Relaxed structures: Fm-3m Rh(111) on I-42d SiO2(100)

11 cells of Rh(111) on 2 of SiO2(100), with [2-31] along [001]; the film is strained by +4.8% and −0.8% in the plane and −0.9% along its normal. The learned potential PET-MAD placed the film on the substrate, for up to three pairs of terminations. DFT then relaxed up to 6 Å on each side of the interface, with the rest of the substrate held and the rest of the film rigid, and the same atoms of each slab alone.

The strained slab of Fm-3m Rh(111) alone (Rh66), relaxed in r2SCAN+rVV10:
66
Lattice="0 7.2981 0 -9.7713 0 0 0 0 24" pbc="T T F"
Rh -5.461 0.181 6.673
Rh -2.796 0.844 6.673
Rh -0.131 1.508 6.673
Rh -7.237 2.171 6.673
Rh -4.573 2.834 6.673
Rh -1.908 3.498 6.673
Rh -9.013 4.162 6.673
Rh -6.349 4.825 6.673
Rh -3.684 5.488 6.673
Rh -1.02 6.151 6.673
Rh -8.127 6.814 6.673
Rh -6.986 0.616 8.773
Rh -4.321 1.28 8.773
Rh -1.656 1.944 8.773
Rh -8.762 2.607 8.773
Rh -6.097 3.27 8.773
Rh -3.433 3.934 8.773
Rh -0.768 4.598 8.773
Rh -7.873 5.261 8.773
Rh -5.208 5.925 8.773
Rh -2.544 6.588 8.773
Rh -9.651 7.251 8.773
Rh -1.383 0.386 10.921
Rh -8.489 1.05 10.921
Rh -5.825 1.713 10.921
Rh -3.159 2.377 10.921
Rh -0.494 3.04 10.921
Rh -7.601 3.704 10.921
Rh -4.936 4.367 10.921
Rh -2.271 5.03 10.921
Rh -9.378 5.694 10.921
Rh -6.713 6.357 10.921
Rh -4.048 7.021 10.922
Rh -5.554 0.152 13.09
Rh -2.889 0.816 13.09
Rh -0.224 1.479 13.09
Rh -7.331 2.143 13.09
Rh -4.666 2.806 13.09
Rh -2.001 3.469 13.09
Rh -9.107 4.133 13.09
Rh -6.442 4.796 13.09
Rh -3.777 5.46 13.09
Rh -1.113 6.123 13.09
Rh -8.219 6.787 13.09
Rh -7.059 0.59 15.234
Rh -4.395 1.254 15.234
Rh -1.73 1.917 15.234
Rh -8.836 2.58 15.234
Rh -6.171 3.244 15.234
Rh -3.506 3.907 15.234
Rh -0.841 4.571 15.234
Rh -7.948 5.234 15.234
Rh -5.283 5.898 15.234
Rh -2.618 6.561 15.234
Rh -9.724 7.225 15.234
Rh -1.466 0.361 17.338
Rh -8.572 1.024 17.338
Rh -5.908 1.688 17.338
Rh -3.243 2.351 17.338
Rh -0.578 3.015 17.338
Rh -7.684 3.678 17.338
Rh -5.019 4.341 17.338
Rh -2.354 5.005 17.338
Rh -9.461 5.668 17.338
Rh -6.796 6.332 17.338
Rh -4.131 6.995 17.338
